Relaxed structures: amorphous Hf43Si40La17 oxynitride with 18% N

A learned potential made each cell by melting and quenching, and DFT then relaxed it at 0 K.

A cell of the glass, with its volume free (Hf16La6N12O53Si15), relaxed in r2SCAN+rVV10:
102
Lattice="11.198 0 0 0 11.198 0 0 0 11.198" pbc="T T T"
O 3.696 1.155 0.385
O 0.046 0.114 0.453
O 9.497 6.351 0.614
O 5.025 7.4 0.665
O 0.258 8.286 0.681
O 3.63 4.662 0.769
Hf 8.499 4.622 0.953
Si 4.92 0.337 1.058
O 4.626 9.935 1.153
O 8.22 10.579 1.244
N 6.638 5.361 1.272
N 1.513 3.409 1.499
Si 5.987 6.802 1.886
La 9.149 8.316 1.866
Si 0.085 0.139 2.043
O 7.574 2.982 2.069
Si 2.866 4.193 2.125
O 6.979 7.921 2.398
O 1.642 0.114 2.591
O 5.309 0.781 2.552
O 10.369 1.384 2.57
O 9.804 4.563 2.699
Hf 0.031 3.173 2.821
O 10.781 9.956 2.779
O 2.347 5.528 2.934
La 7.674 0.893 3.02
O 4.005 3.472 3.05
Hf 6.081 3.977 2.996
O 4.94 6.178 3.051
Hf 1.578 9.366 3.422
O 3.065 7.99 3.507
Si 3.436 6.425 3.714
La 3.377 1.321 4.074
O 7.237 5.01 4.157
O 9.604 7.151 4.297
O 1.142 3.024 4.396
O 6.125 2.505 4.464
Hf 9.079 5.125 4.675
O 2.565 10.316 4.767
O 0.449 8.721 4.921
O 9.521 2.888 4.97
O 3.512 6.003 5.26
O 6.792 9.319 5.307
Si 10.257 8.073 5.478
N 7.952 0.513 5.649
O 4.822 0.219 5.672
La 4.552 8.94 5.659
O 10.919 5 5.873
Si 8.95 1.832 6.13
O 1.974 1.443 6.211
O 5.905 6.437 6.234
Si 7.886 10.062 6.196
Hf 6.034 1.602 6.265
Hf 0.386 3.097 6.271
N 9.397 9.261 6.355
O 4.24 2.924 6.538
N 8.583 5.662 6.657
La 1.083 10.399 6.729
Hf 4.506 5.103 6.786
O 10.719 7.241 6.845
N 10.353 1.486 7.027
O 7.85 2.703 6.96
O 2.463 8.761 7.128
Si 2.896 2.268 7.307
Si 10.164 5.659 7.302
Si 7.078 6.048 7.333
O 1.915 3.568 7.495
O 4.902 8.66 7.913
O 7.384 9.915 7.861
O 10.495 4.165 8.056
N 6.252 4.712 8.083
O 3.777 6.131 8.227
Hf 9.217 8.202 8.293
O 5.964 1.534 8.361
N 7.325 7.366 8.414
O 3.219 1.195 8.452
Si 6.345 8.758 8.582
Si 10.265 1.083 8.698
Hf 2.711 7.736 8.828
O 0.06 10.999 8.825
Hf 7.252 3.092 8.908
O 10.027 6.386 8.898
O 0.701 8.3 9.207
O 8.745 0.901 9.299
O 10.962 2.265 9.597
O 3.526 3.529 9.579
Si 10.237 3.731 9.648
Hf 4.563 1.816 9.877
N 9.292 9.219 10.086
N 8.682 3.809 10.238
N 1.991 6.154 10.227
N 6.235 9.254 10.208
La 5.119 5.386 10.265
O 3.498 8.785 10.287
O 5.946 3.221 10.412
Hf 0.002 9.738 10.462
Hf 7.77 10.669 10.532
Hf 0.051 6.702 10.573
Hf 2.033 4.208 10.692
O 11.171 4.556 10.673
O 6.094 0.635 11.13
Si 4.864 8.883 11.142

A cell of the glass, with its volume free (Hf15La7N11O52Si14), relaxed in r2SCAN+rVV10:
99
Lattice="10.8755 0 0 0 10.8755 0 0 0 10.8755" pbc="T T T"
O 9.848 5.013 0.017
O 6.78 9.117 0.304
Hf 10.254 2.925 0.375
Hf 5.48 5.55 0.685
O 1.297 6.372 0.677
O 6.771 3.87 0.8
La 9.082 8.839 0.843
Hf 7.372 1.496 1.21
Si 10.751 5.738 1.199
O 3.371 1.095 1.329
O 3.469 5.241 1.392
N 8.657 0.094 1.706
O 0.141 1.614 1.745
Hf 2.924 7.223 1.75
O 5.036 7.496 1.802
Si 6.107 8.802 1.756
O 8.784 2.945 1.91
O 10 6.909 1.992
O 0.107 4.431 2.182
O 5.416 10.152 2.327
La 2.408 3.243 2.364
Si 10.059 0.47 2.542
Si 7.151 3.92 2.454
O 10.862 9.853 2.535
O 7.328 8.179 2.641
O 2.521 9.129 2.561
O 5.838 4.976 2.671
O 6.62 2.416 2.965
Hf 3.78 0.129 3.124
O 2.124 6.519 3.411
O 8.186 4.698 3.463
Si 1.252 9.565 3.537
O 3.777 2.059 3.758
Hf 9.761 3.116 3.81
O 1.851 0.142 3.999
N 9.82 1.035 4.108
O 0.995 2.932 4.189
La 6.351 6.641 4.185
La 10.386 6.441 4.308
O 4.379 8.134 4.543
N 0.942 8.604 4.895
O 4.506 10.837 4.985
La 5.718 2.032 5.324
O 10.083 4.441 5.32
Hf 2.746 7.172 5.268
O 8.403 6.694 5.412
Hf 1.432 1.52 5.545
O 8.361 2.58 5.515
O 3.953 5.578 5.673
Hf 8.831 0.448 5.871
O 6.585 8.292 5.981
N 9.182 9.209 6.011
O 6.918 0.068 6.056
O 1.232 6.093 6.137
Hf 4.914 9.313 6.12
Si 10.874 9.268 6.204
O 0.244 0.003 6.34
Si 8.126 7.947 6.42
N 2.914 1.689 6.919
O 5.209 3.65 6.942
O 0.455 2.598 7.017
Hf 9.516 3.502 6.957
O 3.339 8.173 6.966
Si 4.217 4.896 7.127
O 0.271 8.466 7.564
O 8.993 1.455 7.734
Si 1.299 5.598 7.663
O 5.226 5.939 7.943
O 4.168 10.267 7.865
Si 4.008 1.026 7.997
O 5.621 1.373 7.993
N 2.674 4.521 7.996
N 7.897 7.345 7.996
O 10.663 5.035 8.073
O 8.2 4.333 8.213
Hf 1.774 2.558 8.626
Si 6.352 6.91 8.665
O 5.501 8.304 8.694
N 1.716 6.743 8.845
Si 0.615 8.025 9.082
Hf 3.403 8.57 9.095
La 6.638 10.273 9.116
La 6.337 3.295 9.204
Hf 8.881 5.951 9.228
Si 9.39 1.059 9.292
N 3.352 1.51 9.499
O 9.03 10.376 9.531
O 0.038 1.676 9.581
O 10.132 7.544 9.843
O 1.545 9.156 9.769
N 6.927 6.148 10.1
O 4.536 4.446 10.157
Hf 2.677 5.31 10.166
N 8.505 2.075 10.343
O 1.443 3.657 10.52
O 3.724 7.103 10.547
O 4.124 9.967 10.465
Si 4.076 0.687 10.797
O 5.717 1.119 10.837

A cell of the glass, with its volume free (Hf16La6N12O53Si15), relaxed in r2SCAN+rVV10:
102
Lattice="11.0071 0 0 0 11.0071 0 0 0 11.0071" pbc="T T T"
Hf 10.94 2.678 0.327
Si 6.785 6.994 0.329
O 7.944 5.821 0.379
O 6.366 2.919 0.493
O 3.066 7.906 0.506
O 10.252 10.073 0.712
O 9.539 4.175 0.793
O 1.304 6.029 0.836
Si 8.833 10.891 0.822
O 5.474 6.23 0.934
O 9.267 1.524 0.973
Si 4.017 9.1 1.061
O 1.13 1.222 1.236
O 7.401 8.097 1.332
O 2.939 10.28 1.256
Si 8.981 5.402 1.7
Hf 3.055 1.267 1.942
Si 5.666 2.444 1.917
N 4.117 3.175 2.041
O 5.193 0.866 2.113
O 10.055 6.497 2.135
O 4.865 8.652 2.358
N 8.121 10.76 2.4
O 10.538 2.857 2.695
Hf 0.961 6.494 2.776
La 0.413 10.15 2.825
O 8.13 4.871 2.939
Hf 5.05 6.623 2.884
Hf 8.884 1.643 3.042
O 3.116 6.048 2.967
O 6.823 2.532 3.107
Hf 7.572 8.841 3.139
O 1.757 8.271 3.291
O 1.208 4.634 3.378
Hf 3.293 4.147 3.685
O 2.53 10.975 3.688
O 5.288 4.766 3.764
O 9.399 8.538 3.849
N 2.032 2.396 3.858
Si 0.57 3.227 3.87
N 6.731 7.077 4.034
O 10.284 0.676 4.182
Hf 7.118 4.27 4.603
La 5.911 0.739 4.721
O 8.643 2.726 4.731
O 0.31 6.869 4.833
Si 2.453 1.096 4.887
O 6.311 9.349 5.093
Si 10.234 8.053 5.169
Hf 2.263 8.092 5.34
O 0.312 9.331 5.341
O 3.937 1.396 5.431
O 0.021 3.522 5.381
N 4.315 7.191 5.358
Si 5.969 7.74 5.385
O 8.186 10.936 5.647
O 3.353 4.537 5.667
O 6.34 2.692 5.868
Si 9.52 3.233 6.026
Si 4.418 5.64 6.15
Hf 10.245 0.133 6.157
N 1.376 0.822 6.198
O 5.989 5.165 6.231
N 8.592 4.619 6.334
O 2.967 9.652 6.298
N 9.398 7.975 6.634
O 6.763 7.574 6.837
Hf 7.645 9.533 6.992
N 9.899 1.982 7.123
Si 2.082 10.646 7.227
N 1.806 7.225 7.254
Hf 8.286 6.2 7.506
Hf 6.205 3.528 7.682
O 4.157 5.795 7.755
O 0.767 9.88 7.916
O 9.217 10.448 7.918
La 1.186 2.612 8.042
Hf 0.057 7.861 8.112
Si 3.13 6.928 8.276
N 6.169 9.959 8.335
O 2.74 0.424 8.489
O 4.608 3.047 8.727
O 9.832 6.403 8.707
O 4.036 8.199 8.743
N 7.288 2.302 8.909
O 7.172 5.009 8.867
Hf 9.035 1.21 8.963
Si 5.463 8.795 9.306
O 0.024 1.201 9.701
O 9.649 3.121 9.665
O 2.628 6.153 9.651
La 5.494 0.89 9.838
O 6.479 7.584 9.847
O 0.892 8.086 10.026
O 1.453 3.451 10.25
Hf 7.927 3.829 10.329
La 1.445 10.557 10.349
O 8.009 10.996 10.438
La 3.689 3.956 10.689
Si 1.89 7.056 10.799
O 4.972 9.521 10.766
O 3.529 1.591 10.965

A cell of the glass, with its volume free (Hf16La6N12O53Si15), relaxed in r2SCAN+rVV10:
102
Lattice="10.8996 0 0 0 10.8996 0 0 0 10.8996" pbc="T T T"
La 4.625 3.377 0.107
O 10.455 5.448 0.209
Hf 10.627 10.872 0.338
O 8.792 0.937 0.389
Hf 3.621 10.679 0.613
O 7.158 3.565 0.727
Hf 9.862 7.327 0.856
O 0.511 1.65 1.025
O 9.521 9.278 0.981
La 9.651 3.136 1.318
Si 5.086 6.293 1.42
N 3.375 1.502 1.61
O 5.055 7.876 1.6
La 7.432 10.195 1.554
N 3.706 5.378 1.735
O 5.109 10.426 1.961
O 1.018 3.832 2.212
Si 6.85 4.039 2.251
N 0.654 7.361 2.308
O 2.863 9.168 2.303
O 0.556 10.276 2.268
Hf 1.885 5.544 2.436
N 6.348 5.704 2.483
Hf 1.731 1.981 2.655
O 5.477 3.268 2.683
O 8.853 6.856 2.733
Si 1.338 8.91 2.743
O 7.018 1.018 2.945
Hf 5.036 1.283 3.233
O 8.14 3.77 3.17
O 10.084 1.721 3.424
Si 7.307 6.728 3.448
Hf 4.645 8.757 3.402
O 9.023 9.738 3.541
N 6.797 8.359 3.672
Hf 10.626 10.892 4.128
O 3.317 2.527 4.169
Hf 10.367 7.211 4.176
O 1.621 0.703 4.314
O 2.081 5.049 4.362
N 0.83 8.948 4.406
O 4.506 10.543 4.446
La 4.53 4.752 4.559
Si 7.95 9.149 4.641
N 4.05 7.312 4.72
O 10.117 5.369 4.946
O 7.425 6.012 4.898
La 8.106 2.158 4.959
O 5.842 1.822 5.163
O 7.468 10.426 5.509
N 9.04 8.136 5.638
O 0.929 6.876 5.775
Hf 2.477 1.681 5.864
Si 1.36 8.424 5.907
O 0.599 2.657 5.958
Hf 1.01 4.753 6.099
O 9.989 10.734 6.056
Hf 5.615 0.003 6.17
Si 4.127 7.945 6.277
Hf 8.709 5.694 6.443
O 2.743 8.993 6.448
O 5.363 8.948 6.556
O 5.043 4.794 6.703
Si 9.661 9.308 6.762
O 2.721 3.574 6.86
O 7.544 4.162 6.875
O 3.911 0.821 7.021
O 10.196 4.366 7.218
O 0.359 8.912 7.194
O 8.782 1.761 7.329
O 1.432 0.704 7.434
Hf 10.655 1.985 7.819
Si 6.202 4.594 7.758
N 3.907 7.174 7.782
O 6.009 0.546 8.123
O 1.409 5.815 8.092
O 9.468 6.51 8.205
O 8.851 9.131 8.166
O 6.718 6.058 8.391
Si 2.741 3.44 8.52
Si 4.452 0.668 8.735
Hf 1.459 10.076 8.694
Si 2.893 6.203 8.79
O 1.132 3.262 8.869
O 6.025 3.519 8.95
O 3.481 2.075 9.07
Si 9.211 7.848 9.139
Si 4.111 8.361 9.066
N 3.629 10.018 9.084
O 10.666 0.296 9.187
Hf 10.672 4.891 9.17
La 7.632 1.871 9.33
N 3.367 4.713 9.4
O 9.654 3.202 9.547
O 5.639 8.239 9.629
Si 6.573 6.89 9.811
O 2.911 7.487 9.913
O 10.64 8.071 9.906
O 5.054 0.827 10.389
N 8.102 7.396 10.356
O 1.671 10.287 10.709
O 5.688 5.932 10.815

A cell of the glass, with its volume free (Hf16La7N11O54Si14), relaxed in r2SCAN+rVV10:
102
Lattice="11.0614 0 0 0 11.0614 0 0 0 11.0614" pbc="T T T"
N 10.166 5.399 0.287
Hf 0.928 4.54 0.431
O 7.109 1.44 0.474
Si 5.621 2.212 0.575
O 2.047 6.333 0.552
O 0.646 2.617 0.734
Hf 4.319 5.54 0.854
O 10.445 8.144 0.894
O 3.959 10.057 1.147
O 4.329 7.451 1.3
O 7.769 3.806 1.384
Si 9.98 6.656 1.44
O 1.156 10.897 1.472
O 8.348 6.569 1.614
O 6.349 9.047 1.636
La 1.818 8.553 1.694
O 9.793 0.443 1.842
O 2.737 4.393 1.862
Si 4.81 8.872 1.98
O 5.192 2.242 2.127
Hf 8.577 2.005 2.157
O 5.322 4.831 2.575
Si 0.089 0.058 2.682
O 10.792 6.385 2.839
La 8.161 9.653 2.989
N 7.484 0.863 3.297
Si 5.013 3.364 3.289
O 3.932 8.9 3.324
La 7.712 5.036 3.405
Si 2.485 4.306 3.48
N 10.851 9.654 3.487
N 9.362 3.225 3.627
O 0.863 3.998 3.72
O 0.387 1.315 3.757
O 8.221 7.426 4.026
N 3.586 3.275 4.184
O 2.448 5.803 4.216
Si 10.841 2.787 4.253
O 6.129 3.221 4.491
Hf 0.288 5.901 4.778
O 6.41 9.456 4.811
Si 0.596 9.328 4.91
O 1.944 10.231 4.972
O 1.047 7.758 5.1
Hf 7.159 1.382 5.215
Si 8.188 6.991 5.537
La 4.192 9.777 5.511
O 6.944 5.897 5.72
O 0.074 2.846 5.842
O 9.566 6.157 5.82
O 4.745 7.454 5.99
N 8.293 10.732 5.985
N 5.3 1.032 6.14
Hf 4.451 2.994 6.195
Hf 2.879 6.382 6.248
Si 7.142 9.535 6.253
O 10.897 9.799 6.346
La 1.28 0.881 6.464
O 7.92 2.71 6.499
O 7.889 8.099 6.64
N 1.121 5.465 6.671
Si 5.63 6.274 6.663
O 2.642 2.735 6.842
N 4.473 5.039 6.857
Si 9.542 10.501 7.083
O 10.052 0.905 7.541
O 6.058 9.738 7.461
O 2.965 10.607 7.593
Hf 1.055 3.67 7.842
O 2.671 7.697 7.815
Hf 5.411 0.611 8.215
Hf 8.721 2.409 8.206
O 5.112 2.744 8.249
O 10.124 3.84 8.193
O 6.184 6.446 8.193
La 10.013 6.082 8.302
O 9.172 9.501 8.286
N 7.268 0.959 8.897
O 1.045 1.9 8.883
Hf 1.909 9.489 8.895
Hf 5.558 4.552 9.049
O 0.361 7.749 9.162
O 7.623 4.148 9.291
N 1.255 4.808 9.515
Hf 2.212 6.613 9.574
O 4.897 10.145 9.689
O 0.197 10.256 9.756
O 3.978 5.622 9.854
O 8.56 7.244 9.864
La 6.385 8.225 9.884
Hf 9.818 8.895 10.09
O 2.468 0.048 10.232
Si 8.02 0.611 10.348
O 9.459 1.427 10.311
O 2.656 8.501 10.395
Hf 0.577 1.064 10.605
O 4.611 1.258 10.822
O 8.228 10.098 10.786
Si 3.943 10.842 10.805
O 6.214 6.037 10.928
O 5.314 3.668 10.981
Hf 8.062 5.188 11.053

A cell of the glass, with its volume free (Hf16La6N12O53Si15), relaxed in r2SCAN+rVV10:
102
Lattice="11.03 0 0 0 11.03 0 0 0 11.03" pbc="T T T"
N 1.001 4.442 0.182
Si 0.858 6.12 0.391
O 3.444 2.672 0.483
O 5.65 0.72 0.563
O 5.278 7.284 0.661
O 10.402 6.627 0.803
Hf 10.506 3.009 1.003
Hf 5.992 5.337 1.137
O 7.94 5.943 1.073
O 2.697 10.916 1.091
Hf 2.741 4.366 1.55
O 6.983 3.456 1.73
O 1.866 6.281 1.686
N 9.321 1.612 1.805
Hf 5.289 2.261 1.914
O 4.662 4.19 2.159
Si 5.099 7.915 2.159
O 8.136 10.219 2.162
O 5.366 9.512 2.283
O 1.317 2.867 2.515
Hf 9.362 6.097 2.474
O 3.455 8.032 2.468
Si 9.266 0.218 2.719
O 9.9 4.098 2.737
Hf 3.333 10.075 2.902
N 5.897 6.725 2.988
O 3.659 1.778 3.102
O 10.511 10.273 3.081
Hf 8.197 2.771 3.284
O 8.806 7.733 3.423
O 6.379 1.778 3.5
O 1.698 0.317 3.592
Hf 1.936 6.976 3.575
Si 2.155 1.898 3.663
O 0.104 6.128 3.66
N 2.614 4.948 3.854
O 1.579 8.986 3.939
O 7.807 5.058 4.041
O 8.677 0.894 4.08
La 6.657 10.55 4.072
Si 0.606 10.273 4.233
Hf 0.466 4.058 4.31
Si 6.509 6.041 4.347
N 4.316 10.394 4.592
Si 8.686 7.91 5.002
N 1.508 2.421 5.117
Si 3.706 5.416 5.076
O 9.559 3.162 5.185
O 5.335 5.197 5.153
O 3.396 7.057 5.168
O 7.191 7.183 5.424
O 8.537 9.498 5.352
N 0.136 10.59 5.823
O 9.77 7.274 5.954
O 0.479 4.932 6.11
Si 4.582 10.706 6.199
O 6.094 0.33 6.5
Si 9.549 10.325 6.452
O 3.166 4.945 6.574
La 8.982 5.251 6.634
N 8.809 0.766 6.695
Si 9.425 2.32 6.66
N 3.346 0.573 6.928
Hf 1.264 1.224 6.87
O 4.871 9.228 6.929
Si 1.644 5.425 7.104
O 1.519 7.04 7.157
Hf 3.408 7.911 7.26
O 8.089 3.024 7.427
N 10.831 2.609 7.566
O 9.289 9.38 7.765
Hf 7.261 1.196 7.999
La 6.869 8.152 8.037
Si 3.875 1.434 8.243
O 7.468 6 8.155
O 5.298 2.233 8.301
O 0.499 0.056 8.492
O 1.72 4.817 8.579
N 4.493 6.9 8.585
O 2.546 2.275 8.689
O 10.059 5.523 8.771
La 0.248 8.515 8.793
O 2.614 8.832 8.798
La 4.441 4.512 8.994
Hf 0.094 3.817 9.262
O 6.463 10.722 9.304
O 8.88 0.84 9.447
O 3.913 0.475 9.615
Si 10.492 0.537 9.695
Hf 8.345 5.711 10.026
O 8.183 7.778 9.969
O 6.446 4.844 10.267
Hf 3.64 7.587 10.301
O 1.54 7.172 10.387
Si 5.195 10.791 10.368
N 0.317 1.798 10.513
O 4.729 9.294 10.549
O 10.442 10.136 10.544
O 9.428 3.914 10.621
Hf 2.335 1.244 10.784
O 3.788 5.441 11.02
La 8.21 9.903 10.966
